Relaxed structures from a DFT study of interstitial H near the interface of Al2O3 on GaN(0001)

They can include metastable forms and reference structures, such as a clean host or a free molecule. Learned potentials proposed many of the starting structures, and made any amorphous part.

A periodic cell (Al52Ga75H5N75O79, charge -1), relaxed in HSE06:
286
Lattice="11.4785 0 0 -0.4415 11.47 0 -0.3313 -0.3754 23.6772" pbc="T T T"
N 2.487 4.07 0.004
N 7.875 5.519 0.043
N 0.786 10.091 0.037
N 8.77 2.46 0.114
N 10.952 4.795 0.135
N 0.393 1.708 0.236
N 4.75 6.24 0.193
N 6.961 8.564 0.162
N 3.914 9.349 0.196
N 6.518 0.205 0.27
N 1.685 7.088 0.269
N 10.049 7.842 0.297
N 9.163 10.903 0.291
Ga 5.084 1.558 0.7
Ga 2.286 2.236 0.741
Ga 7.378 3.748 0.653
Ga 2.549 10.622 0.723
Ga 10.509 3.004 0.781
Ga 4.294 4.379 0.76
Ga 1.229 5.261 0.789
Ga 9.582 6.013 0.809
Ga 6.549 6.75 0.778
Ga 3.495 7.559 0.831
Ga 0.343 8.373 0.842
Ga 5.668 9.853 0.835
Ga 10.983 11.367 0.805
Ga 8.289 0.742 0.857
Ga 8.687 9.096 0.887
H 3.865 2.68 1.391
N 5.227 1.411 2.733
N 2.067 2.196 2.749
N 10.495 2.979 2.737
N 7.394 3.732 2.668
N 1.235 5.267 2.743
N 6.541 6.793 2.741
N 2.547 10.634 2.703
N 8.303 0.692 2.789
N 4.32 4.529 2.756
N 9.618 6.02 2.761
N 3.443 7.575 2.771
N 0.359 8.337 2.779
N 8.729 9.093 2.813
N 5.659 9.85 2.776
N 10.954 11.373 2.752
Ga 3.439 0.955 3.347
Ga 5.633 3.214 3.333
Ga 6.53 0.175 3.391
Ga 0.336 1.696 3.384
Ga 8.722 2.49 3.369
Ga 2.559 3.973 3.364
Ga 10.952 4.752 3.385
Ga 7.843 5.497 3.357
Ga 4.771 6.289 3.372
Ga 1.68 7.045 3.393
Ga 10.064 7.807 3.392
Ga 6.964 8.568 3.407
Ga 3.872 9.371 3.37
Ga 0.807 10.123 3.401
Ga 9.188 10.884 3.4
N 6.533 0.173 5.346
N 3.427 0.936 5.321
N 0.337 1.69 5.348
N 8.74 2.471 5.334
N 5.648 3.227 5.308
N 2.542 3.988 5.336
N 10.947 4.75 5.347
N 7.853 5.516 5.317
N 4.766 6.3 5.333
N 1.669 7.043 5.348
N 10.067 7.808 5.347
N 3.871 9.361 5.33
N 6.974 8.586 5.356
N 0.79 10.107 5.352
N 9.191 10.878 5.355
Ga 5.193 1.446 5.945
Ga 4.319 4.503 5.925
Ga -0.084 -0.088 6
Ga 8.298 0.681 5.968
Ga 2.104 2.202 5.971
Ga 10.507 2.965 5.984
Ga 7.407 3.738 5.954
Ga 1.229 5.261 5.989
Ga 9.615 6.023 5.963
Ga 6.537 6.795 5.955
Ga 3.436 7.572 5.955
Ga 0.35 8.322 5.985
Ga 8.75 9.091 5.976
Ga 5.64 9.865 5.965
Ga 2.55 10.632 5.978
N 8.3 0.67 7.925
N 5.179 1.45 7.901
N 2.098 2.2 7.942
N 10.52 2.954 7.949
N 7.417 3.74 7.908
N 4.316 4.512 7.877
N 9.611 6.021 7.919
N 6.546 6.813 7.904
N 3.429 7.574 7.91
N 0.351 8.312 7.944
N 8.769 9.089 7.93
N 5.635 9.877 7.915
N 2.536 10.627 7.93
N -0.07 -0.099 7.959
N 1.219 5.261 7.967
Ga 8.739 2.454 8.542
Ga 5.636 3.234 8.502
Ga 2.574 3.978 8.54
Ga 4.772 6.299 8.489
Ga 6.982 8.615 8.517
Ga 3.866 9.364 8.542
Ga 6.515 0.202 8.55
Ga 3.426 0.932 8.58
Ga 0.352 1.669 8.627
Ga 10.907 4.749 8.579
Ga 7.848 5.527 8.558
Ga 1.68 7.055 8.575
Ga 10.07 7.787 8.583
Ga 0.796 10.082 8.615
Ga 9.199 10.878 8.58
N 5.632 3.257 10.431
N 4.786 6.318 10.416
N 6.993 8.668 10.45
N 6.49 0.249 10.5
N 3.4 0.926 10.539
N 8.741 2.458 10.479
N 2.602 3.977 10.506
N 7.818 5.534 10.522
N 10.074 7.752 10.54
N 3.856 9.378 10.484
N 9.222 10.885 10.527
N 0.346 1.636 10.628
N 10.877 4.744 10.555
N 1.702 7.029 10.563
N 0.808 10.017 10.581
Ga 7.391 3.72 11.049
Ga 1.225 5.216 11.003
Ga 10.475 2.929 11.142
Ga 4.377 4.555 11.073
Ga 6.517 6.872 11.068
Ga 3.495 7.588 11.08
Ga 8.778 9.108 11.09
Ga 5.635 9.925 11.059
Ga 8.283 0.673 11.165
Ga 5.151 1.522 11.161
Ga 2.125 2.215 11.2
Ga 2.542 10.616 11.21
Ga 9.537 6.021 11.272
Ga 0.343 8.235 11.254
Ga -0.506 11.269 11.294
H 8.319 0.629 12.704
O 1.089 5.029 12.834
O 6.595 7.389 12.832
O 4.804 1.928 12.934
O 7.308 3.373 12.871
O 4.751 4.767 12.929
O 3.896 7.516 12.88
O 9.084 8.961 12.918
O 5.338 10.003 12.875
O 1.84 2.46 13.039
O 10.388 3.004 13.079
O 9.04 6.135 13.134
O -0.239 10.702 13.088
O 2.56 10.84 13.099
O 0.231 7.848 13.163
Al 5.595 3.295 13.75
Al 8.153 7.674 13.663
Al 0.505 3.587 13.785
Al 5.308 8.39 13.803
Al 8.712 2.905 13.884
Al 4.038 6.083 13.909
Al 0.836 6.373 13.941
Al 4.17 10.896 13.94
Al 10.576 9.204 14.067
Al 1.128 11.136 14.311
Al 2.829 2.394 14.531
O 8.64 1.327 14.734
O 2.437 6.194 14.743
O -0.289 5.231 14.827
O 6.975 8.625 14.844
Al 9.34 5.739 14.918
O 5.516 0.48 15.017
O 4.124 3.553 15.019
O 4.266 9.424 14.97
O 5.091 6.869 15.052
O 9.642 7.629 15.097
O 3.029 0.749 15.232
O 0.407 0.785 15.157
O 6.659 2.976 15.22
O 8.965 4.024 15.174
O 0.704 9.621 15.23
O 9.443 10.254 15.206
O 1.35 3.142 15.345
Al 10.137 0.512 15.352
Al 7.014 1.172 15.585
O 7.527 5.946 15.66
Al 7.969 9.641 15.931
Al 6.507 7.329 16.119
Al 7.458 4.224 16.288
Al 4.487 0.848 16.516
Al 2.432 6.495 16.491
O 7.251 11.091 16.538
Al 0.618 1.974 16.625
Al -0.15 5.08 16.633
Al 4.34 3.943 16.747
Al 4.077 9.161 16.659
O 10.309 1.482 16.801
O 2.597 8.218 16.817
O 9.734 5.83 16.944
O 0.748 6.531 16.852
Al 0.971 9.07 16.881
Al 9.616 7.612 17.02
O 7.97 8.277 17.07
O 6.152 1.434 17.201
O 3.817 2.361 17.342
O 5.337 8.061 17.342
O 5.923 4.512 17.372
O 3.22 5.211 17.397
O 10.759 8.903 17.428
O 0.022 3.57 17.496
O 3.981 10.751 17.455
O 8.51 3.826 17.764
Al 9.549 2.455 18.019
Al 7.147 0.354 18.065
O 1.456 1.358 18.084
O 1.544 9.836 18.458
O 8.501 1.169 18.734
Al 9.073 5.362 18.688
O 9.697 7.223 18.984
Al 3.386 2.344 19.069
Al 5.073 7.685 19.059
Al 10.266 9.304 19.115
Al 1.522 -0.028 19.177
Al 5.913 4.662 19.209
O 5.906 10.791 19.241
O -0.644 11.015 19.297
Al 0.318 3.471 19.367
O 2.158 3.674 19.355
O 10.723 4.975 19.407
Al 2.934 5.334 19.369
O 4.655 6.017 19.377
O 1.667 6.648 19.439
O 3.735 8.803 19.396
O 8.674 10.114 19.357
Al 4.088 10.64 19.355
O 10.555 2.206 19.483
O 3.393 0.593 19.577
Al 9.861 0.503 19.677
O 4.863 3.284 19.69
O 7.559 5.223 19.696
Al 1.935 8.45 19.651
Al -0.202 6.669 19.812
O 6.484 8.111 19.949
Al 7.108 9.697 19.885
O 0.106 8.498 20.077
O 1.577 -0.298 21.095
O 6.782 2.105 21.295
O 0.526 3.643 21.273
O 3.067 5.152 21.273
O 3.978 10.598 21.289
O 9.333 0.631 21.407
O 3.401 2.285 21.487
O 5.828 4.811 21.508
O 10.77 6.317 21.548
O 2.036 8.648 21.468
Al 5.297 2.953 21.576
O 8.976 3.873 21.585
O 7.245 9.765 21.648
Al 3.158 0.437 21.655
Al 7.619 5.15 21.658
O 8.023 6.94 21.726
O 4.825 7.636 21.748
O 10.027 9.267 21.741
Al 2.233 3.66 21.825
Al 0.476 9.6 21.768
Al 8.371 2.143 21.907
Al 10.616 4.523 21.937
Al 6.625 8.076 21.905
Al 4.483 5.888 22.018
Al 3.66 8.999 22.021
Al 9.631 7.534 22.15
Al 8.77 10.485 22.152
H 6.21 -0.189 22.928
H 0.062 1.319 22.895
H 1.359 6.74 22.928
N 3.085 0.444 23.568
N 5.334 2.893 23.567

A periodic cell (Al104Ga150H9N150O158, charge +1), relaxed in HSE06:
571
Lattice="11.037 11.47 0 -11.92 11.47 0 -0.3313 -0.3754 23.6772" pbc="T T T"
N -3.618 5.491 0.041
N 0.789 10.081 0.04
N -4.056 16.985 0.047
N 0.349 21.565 0.033
N 2.525 4.009 0.066
N -0.527 4.78 0.125
N -3.164 13.919 0.123
N 8.298 13.925 0.117
N 2.077 15.473 0.079
N -0.975 16.255 0.117
N 0.342 1.692 0.201
N 4.741 6.275 0.182
N -4.514 8.545 0.153
N 6.96 8.555 0.156
N -7.574 9.37 0.185
N 3.903 9.366 0.182
N -5.37 11.616 0.248
N 6.096 11.642 0.235
N -0.1 13.15 0.196
N 4.303 17.736 0.165
N 1.681 7.061 0.262
N -1.438 7.829 0.296
N -2.328 10.889 0.285
N 9.158 10.895 0.28
N 1.238 18.535 0.251
N -1.877 19.313 0.281
N -6.296 14.689 0.441
Ga -8.946 10.616 0.743
Ga 2.541 10.628 0.742
Ga -6.787 12.819 0.731
Ga 4.713 12.952 0.674
Ga -9.763 13.669 0.717
Ga 1.72 13.662 0.707
Ga -4.426 15.247 0.735
Ga 6.907 15.205 0.676
Ga 3.864 15.94 0.748
Ga -1.008 3.007 0.778
Ga 4.228 4.547 0.807
Ga 1.208 5.247 0.805
Ga -1.908 6.001 0.804
Ga -4.925 6.741 0.771
Ga 3.47 7.594 0.83
Ga 0.335 8.356 0.841
Ga -5.806 9.798 0.84
Ga 5.664 9.832 0.829
Ga -0.514 11.331 0.802
Ga -1.42 14.474 0.777
Ga 0.779 16.713 0.797
Ga -2.329 17.493 0.805
Ga -5.365 18.23 0.793
Ga 3.037 19.041 0.816
Ga -0.101 19.831 0.829
Ga -0.956 22.812 0.803
Ga -2.795 9.081 0.89
Ga 8.683 9.091 0.883
Ga -3.614 12.194 0.876
Ga 7.855 12.2 0.853
H -6.26 14.67 1.454
N 2.117 2.205 2.683
N -0.978 2.973 2.725
N 1.226 5.262 2.746
N -4.951 6.785 2.731
N 6.529 6.787 2.746
N -8.94 10.624 2.707
N 2.537 10.623 2.707
N -0.528 11.373 2.744
N -6.737 12.896 2.723
N 4.74 12.913 2.663
N 1.669 13.672 2.675
N -1.417 14.442 2.728
N -4.509 15.203 2.735
N 6.95 15.198 2.674
N 3.861 15.961 2.71
N 0.782 16.734 2.74
N -0.966 22.847 2.742
N 4.299 4.498 2.767
N -1.869 6.015 2.753
N 3.435 7.566 2.763
N 0.35 8.33 2.774
N -2.759 9.091 2.812
N 8.722 9.093 2.804
N -5.83 9.85 2.773
N 5.645 9.856 2.764
N -3.633 12.163 2.797
N 7.845 12.162 2.777
N -2.308 17.49 2.754
N 2.993 19.035 2.753
N -0.09 19.803 2.763
Ga 2.989 12.407 3.345
Ga 5.194 14.686 3.333
Ga 0.35 1.699 3.364
Ga 2.536 3.979 3.393
Ga -0.542 4.751 3.391
Ga -3.642 5.497 3.362
Ga 4.76 6.287 3.389
Ga 1.669 7.046 3.401
Ga -1.424 7.802 3.396
Ga -4.522 8.561 3.415
Ga 6.956 8.575 3.41
Ga -7.612 9.355 3.379
Ga 3.866 9.363 3.379
Ga 0.794 10.112 3.407
Ga -2.298 10.88 3.412
Ga 9.177 10.886 3.399
Ga -5.406 11.64 3.402
Ga 6.063 11.658 3.369
Ga -8.498 12.399 3.374
Ga -0.085 13.165 3.367
Ga -3.18 13.949 3.407
Ga 8.28 13.956 3.371
Ga -6.279 14.685 3.444
Ga 2.105 15.447 3.361
Ga -0.978 16.221 3.393
Ga -4.072 16.982 3.392
Ga 4.318 17.742 3.358
Ga 1.229 18.514 3.392
Ga -1.861 19.278 3.393
Ga 0.351 21.581 3.404
N 0.346 1.692 5.319
N 2.535 3.982 5.342
N -0.538 4.749 5.341
N -3.633 5.514 5.313
N 4.758 6.294 5.334
N 1.662 7.041 5.346
N -1.419 7.806 5.344
N 6.966 8.588 5.349
N -7.613 9.354 5.328
N 3.864 9.358 5.326
N 0.782 10.105 5.349
N 9.183 10.88 5.343
N -5.4 11.646 5.343
N 6.075 11.652 5.316
N -8.501 12.403 5.325
N 2.98 12.405 5.303
N -0.095 13.16 5.323
N 8.295 13.94 5.324
N 5.198 14.693 5.292
N 2.096 15.452 5.319
N -0.98 16.217 5.346
N -4.071 16.989 5.336
N 4.315 17.757 5.311
N 1.22 18.51 5.339
N -1.859 19.277 5.341
N 0.342 21.573 5.344
N -4.514 8.584 5.356
N -2.296 10.879 5.358
N -3.178 13.934 5.356
N -6.277 14.692 5.356
Ga 4.742 12.917 5.949
Ga 3.871 15.967 5.928
Ga -0.091 -0.087 5.99
Ga 2.097 2.198 5.99
Ga -0.975 2.963 5.978
Ga 4.305 4.509 5.955
Ga 1.216 5.263 5.998
Ga -1.873 6.022 5.969
Ga -4.951 6.79 5.956
Ga 6.531 6.802 5.966
Ga 3.426 7.573 5.962
Ga 0.341 8.321 5.993
Ga -2.735 9.088 5.984
Ga 8.745 9.093 5.976
Ga -5.846 9.861 5.976
Ga 5.632 9.871 5.96
Ga -8.938 10.621 5.984
Ga 2.541 10.631 5.979
Ga -0.53 11.384 6.003
Ga -3.63 12.144 5.989
Ga 7.846 12.152 5.96
Ga -6.737 12.901 5.979
Ga 1.662 13.669 5.978
Ga -1.405 14.43 5.994
Ga -4.501 15.211 5.985
Ga 6.96 15.206 5.953
Ga 0.783 16.728 5.99
Ga -2.305 17.496 5.978
Ga 2.989 19.032 5.953
Ga -0.098 19.788 5.988
N 2.093 2.198 7.945
N -0.965 2.954 7.935
N -4.07 3.739 7.901
N 4.312 4.514 7.89
N -1.875 6.019 7.918
N -4.941 6.811 7.899
N 6.54 6.817 7.904
N -8.054 7.568 7.901
N 3.421 7.578 7.906
N 0.343 8.312 7.945
N -2.718 9.089 7.932
N -5.85 9.88 7.921
N 5.63 9.882 7.904
N -8.948 10.622 7.928
N 2.528 10.631 7.925
N -11.997 11.371 7.941
N -3.634 12.135 7.939
N 7.853 12.141 7.909
N -6.747 12.916 7.917
N 4.73 12.92 7.894
N 1.652 13.668 7.938
N -4.507 15.21 7.926
N 3.868 15.977 7.871
N -2.313 17.491 7.924
N -0.096 19.78 7.939
N -3.157 20.561 7.923
N 1.212 5.262 7.964
N -0.52 11.373 7.957
N -1.4 14.419 7.952
N 0.774 16.727 7.96
Ga -2.745 2.454 8.538
Ga 2.565 3.982 8.544
Ga -6.713 6.294 8.492
Ga 4.766 6.309 8.494
Ga -4.504 8.612 8.524
Ga 6.977 8.621 8.519
Ga -7.618 9.354 8.544
Ga 3.861 9.37 8.54
Ga 6.072 11.674 8.546
Ga -6.29 14.701 8.519
Ga 5.19 14.702 8.506
Ga 2.127 15.445 8.545
Ga 0.337 1.667 8.618
Ga -0.579 4.748 8.581
Ga -3.638 5.525 8.56
Ga 1.673 7.058 8.58
Ga -1.416 7.785 8.588
Ga -10.695 10.08 8.61
Ga 0.788 10.082 8.619
Ga -2.286 10.875 8.591
Ga 9.191 10.88 8.574
Ga -5.415 11.669 8.584
Ga -8.501 12.394 8.585
Ga 2.979 12.402 8.587
Ga -0.09 13.135 8.639
Ga -3.18 13.919 8.552
Ga -1.015 16.218 8.583
Ga -4.078 17.004 8.567
Ga 1.233 18.523 8.575
Ga -1.856 19.261 8.585
N -6.698 6.312 10.415
N 4.78 6.333 10.411
N 6.989 8.673 10.448
N -6.296 14.721 10.446
N 5.188 14.722 10.433
N -2.739 2.46 10.474
N 2.6 3.981 10.499
N -3.665 5.53 10.521
N -1.412 7.751 10.539
N -4.495 8.665 10.455
N -7.629 9.364 10.481
N 3.852 9.387 10.477
N -2.266 10.884 10.538
N 9.217 10.888 10.52
N -5.453 11.725 10.54
N 6.056 11.722 10.487
N -8.527 12.388 10.536
N 2.956 12.399 10.543
N -3.179 13.925 10.485
N 2.154 15.443 10.506
N -4.112 17.009 10.527
N -1.852 19.228 10.538
N 0.33 1.634 10.604
N -0.603 4.745 10.554
N 1.699 7.029 10.563
N -10.683 10.018 10.571
N 0.8 10.017 10.583
N -0.094 13.102 10.638
N -1.046 16.216 10.556
N 1.254 18.498 10.557
Ga 1.222 5.217 11.004
Ga -4.528 15.192 11.041
Ga 0.781 16.687 11.003
Ga -1.006 2.931 11.141
Ga -4.09 3.717 11.054
Ga 4.375 4.57 11.062
Ga -4.968 6.865 11.068
Ga 6.507 6.881 11.076
Ga -7.991 7.576 11.089
Ga 3.49 7.601 11.081
Ga -2.709 9.104 11.097
Ga 8.774 9.116 11.091
Ga -5.856 9.915 11.073
Ga 5.632 9.934 11.055
Ga -1.443 14.399 11.141
Ga 3.931 16.02 11.072
Ga 2.107 2.21 11.153
Ga -8.945 10.6 11.194
Ga 2.535 10.616 11.214
Ga -3.644 12.143 11.18
Ga 7.842 12.147 11.166
Ga -6.807 13.004 11.192
Ga 4.715 12.981 11.155
Ga 1.682 13.684 11.216
Ga -0.103 19.707 11.248
Ga -1.945 6.02 11.274
Ga 0.335 8.233 11.252
Ga -11.991 11.273 11.288
Ga -0.511 11.264 11.309
Ga -2.386 17.498 11.265
H -3.602 12.111 12.719
H 7.889 12.113 12.707
O 1.104 5.011 12.835
O -4.894 7.365 12.835
O 6.582 7.424 12.835
O 0.662 16.512 12.836
O -7.601 7.473 12.891
O 3.897 7.55 12.88
O -2.408 8.947 12.923
O -6.169 9.959 12.885
O 5.333 10.049 12.866
O 4.404 13.328 12.947
O -4.606 14.83 12.863
O 6.877 14.832 12.877
O 4.304 16.205 12.926
O -7.1 16.307 12.89
O -2.835 20.451 12.923
O 1.833 2.412 12.982
O -7.251 13.515 12.968
O -1.066 3 13.084
O -2.436 6.128 13.138
O -0.249 10.689 13.105
O -8.922 10.807 13.071
O 2.546 10.843 13.098
O 1.405 13.948 13.061
O -1.52 14.482 13.076
O -2.884 17.633 13.122
O -0.685 22.196 13.09
O 0.22 7.832 13.151
O -0.203 19.337 13.16
Al -3.34 7.659 13.665
Al 5.156 14.738 13.744
Al -6.299 14.836 13.731
Al -3.779 19.166 13.657
Al 0.561 3.545 13.764
Al -6.187 8.349 13.806
Al 5.296 8.445 13.797
Al 0.067 15.073 13.786
Al -2.742 2.912 13.883
Al 4.066 6.11 13.893
Al 0.851 6.368 13.927
Al 4.168 10.977 13.925
Al -3.188 14.372 13.874
Al 3.581 17.51 13.925
Al 0.404 17.862 13.933
Al -7.339 10.841 13.956
Al -0.912 9.18 14.072
Al -1.341 20.69 14.066
Al -10.339 11.15 14.288
Al 1.128 11.085 14.327
Al -8.936 13.837 14.356
Al 2.36 13.861 14.572
O 2.457 6.206 14.723
O -3.243 12.807 14.745
O -4.525 8.609 14.848
O 6.984 8.657 14.847
O 8.224 12.817 14.763
O -0.728 16.721 14.82
O 1.981 17.665 14.778
O -0.263 5.26 14.855
Al -2.118 5.74 14.915
O -6.354 11.926 14.948
O -7.77 15.12 14.942
Al -2.568 17.234 14.886
O -7.239 9.386 14.989
O 4.269 9.482 14.958
O 5.108 11.961 15.043
O 3.664 15.032 15.012
O -6.391 6.833 15.057
O 5.081 6.908 15.068
O -1.858 7.626 15.108
O -8.819 12.187 15.143
O -2.242 19.115 15.099
O 0.448 0.791 15.187
O -2.509 4.036 15.175
O 0.692 9.559 15.236
O -2.045 10.234 15.205
O 9.469 10.28 15.228
O -0.011 12.216 15.202
O 2.617 12.207 15.228
O -5.245 14.448 15.2
O 6.208 14.46 15.232
O -2.935 15.511 15.154
O 0.285 21.116 15.231
O 1.459 3.119 15.281
Al -1.769 11.951 15.37
Al 9.732 12.01 15.371
O 0.871 14.607 15.379
Al -4.88 12.641 15.556
Al 6.597 12.663 15.602
O -4.375 17.448 15.605
O -3.935 5.956 15.693
Al -3.527 9.635 15.919
Al 7.987 9.662 15.936
Al -4.989 7.318 16.126
Al 6.52 7.354 16.104
Al -4.438 15.718 16.234
Al -4.015 4.235 16.285
Al -7.394 12.293 16.434
Al 2.487 6.539 16.453
O -4.216 11.097 16.532
Al 4.073 12.323 16.514
Al 1.961 17.94 16.53
Al 0.679 2.056 16.576
Al -0.099 5.187 16.647
Al 4.109 9.206 16.643
O 7.271 11.105 16.564
Al -0.621 16.503 16.619
Al -7.429 9.137 16.676
Al 0.162 13.413 16.651
Al -7.594 15.449 16.66
Al 3.911 15.419 16.738
O -1.106 1.567 16.798
O 0.776 6.697 16.798
O 2.667 8.235 16.835
O -1.607 12.884 16.848
O -8.923 8.205 16.865
Al 0.948 8.921 16.872
Al 0.542 20.612 16.888
O -1.711 5.853 16.985
Al -1.907 7.627 17.024
O -2.2 17.297 16.952
O 0.301 17.9 16.95
Al -2.278 19.084 17.006
O -3.544 8.292 17.088
O 7.998 8.287 17.068
O -5.777 12.894 17.164
O 5.727 12.929 17.223
O -8.107 13.834 17.169
O -6.007 16.059 17.247
O 5.368 8.105 17.347
O 3.372 13.831 17.303
O 3.197 5.213 17.382
O -6.173 8.036 17.353
O -0.758 8.9 17.448
O -7.513 10.757 17.438
O 5.483 15.985 17.383
O 2.799 16.676 17.427
O -1.131 20.373 17.44
O 0.171 3.672 17.483
O 4.002 10.774 17.483
O -0.511 14.998 17.517
O -2.957 3.842 17.768
O -3.439 15.299 17.753
Al -1.954 2.455 18.02
Al -4.772 11.833 18.044
Al -2.361 13.942 18.014
Al 6.703 11.83 18.078
O -10.372 12.886 18.102
O 1.054 12.856 18.134
O 1.52 9.798 18.455
O -9.912 9.884 18.48
Al -2.42 5.372 18.708
O 8.069 12.643 18.743
Al -2.861 16.838 18.682
O -3.45 12.674 18.751
Al -8.775 13.74 18.774
O -1.812 7.217 19.033
Al 5.073 7.72 19.05
Al 2.834 13.783 18.984
Al -6.019 16.193 19.029
O -2.217 18.693 18.996
Al -6.416 7.677 19.072
Al -1.219 9.317 19.125
Al -1.644 20.778 19.115
O -5.581 10.809 19.232
Al 1.082 11.411 19.186
Al -10.389 11.457 19.22
Al 5.442 16.107 19.209
Al 2.934 5.331 19.341
Al -7.397 10.665 19.335
O 5.917 10.804 19.27
O -0.647 11.027 19.328
O -1.067 22.51 19.296
Al 0.317 3.512 19.36
O 2.159 3.667 19.368
O -6.836 6.014 19.438
O 4.654 6.04 19.358
O 1.651 6.637 19.432
O -7.737 8.826 19.415
O 3.741 8.824 19.447
O -2.812 10.136 19.373
O 8.695 10.128 19.378
Al 4.096 10.66 19.373
Al -0.152 14.931 19.393
O 1.67 15.146 19.352
Al 2.483 16.782 19.38
O -0.896 2.222 19.452
O -0.774 4.972 19.454
O -1.387 13.67 19.512
O -7.09 14.803 19.465
O -1.234 16.425 19.46
O 1.235 18.117 19.479
O -8.518 12.123 19.598
O 2.937 12.059 19.604
Al 1.5 19.921 19.648
O -3.947 5.195 19.714
Al 1.93 8.444 19.651
Al -2.084 11.979 19.677
Al 9.431 11.987 19.683
O 4.346 14.749 19.683
O -4.418 16.688 19.68
Al -0.223 6.678 19.84
Al -0.637 18.134 19.807
O -4.994 8.109 19.943
O 6.489 8.113 19.95
Al -4.384 9.702 19.872
Al 7.122 9.697 19.88
O 0.094 8.499 20.099
O -0.325 19.982 20.074
O -10.324 11.224 21.135
O 1.138 11.162 21.134
Al -6.701 14.449 21.157
O 0.556 3.636 21.303
O 3.064 5.149 21.271
O -7.5 10.636 21.307
O 3.975 10.62 21.332
O 6.29 13.575 21.348
O 0.077 15.092 21.315
O 2.598 16.596 21.306
O -2.652 12.106 21.411
O 8.889 12.115 21.409
O -5.266 13.571 21.441
O 2.031 8.628 21.473
O -9.44 8.678 21.464
O 2.945 13.747 21.547
O 5.359 16.244 21.536
O -1.152 17.789 21.55
O -2.51 3.854 21.586
O -0.706 6.313 21.573
O -4.26 9.764 21.643
O 7.253 9.757 21.647
O -8.378 13.812 21.596
Al 4.788 14.415 21.56
O -2.998 15.323 21.581
O -6.153 16.184 21.57
Al -4.349 16.594 21.645
Al -3.88 5.125 21.654
O -3.469 6.918 21.731
O -6.659 7.648 21.744
Al 2.709 11.917 21.674
Al -8.719 11.953 21.666
O -3.915 18.379 21.724
O -1.887 20.738 21.738
Al 2.264 3.659 21.844
O 4.831 7.626 21.751
O -1.47 9.262 21.751
Al 0.468 9.58 21.769
Al 0.039 21.079 21.763
Al -0.866 4.514 21.92
Al -4.855 8.068 21.89
Al 6.627 8.073 21.896
Al -3.611 13.603 21.915
Al 7.899 13.611 21.912
Al 1.781 15.107 21.865
Al -1.335 15.989 21.905
Al 4.475 5.89 22.003
Al -7.814 9.017 22.005
Al 3.657 8.996 22
Al 4.03 17.366 21.978
Al -1.864 7.525 22.149
Al -2.731 10.477 22.141
Al 8.774 10.486 22.139
Al -2.301 18.998 22.132
H -0.01 1.298 22.859
H 1.345 6.721 22.921
H -5.672 11.215 22.906
H 5.798 11.236 22.894
H -0.453 12.757 22.854
H 0.903 18.183 22.91
N -8.831 11.984 23.645
N 2.647 11.979 23.652
N 4.811 14.334 23.651
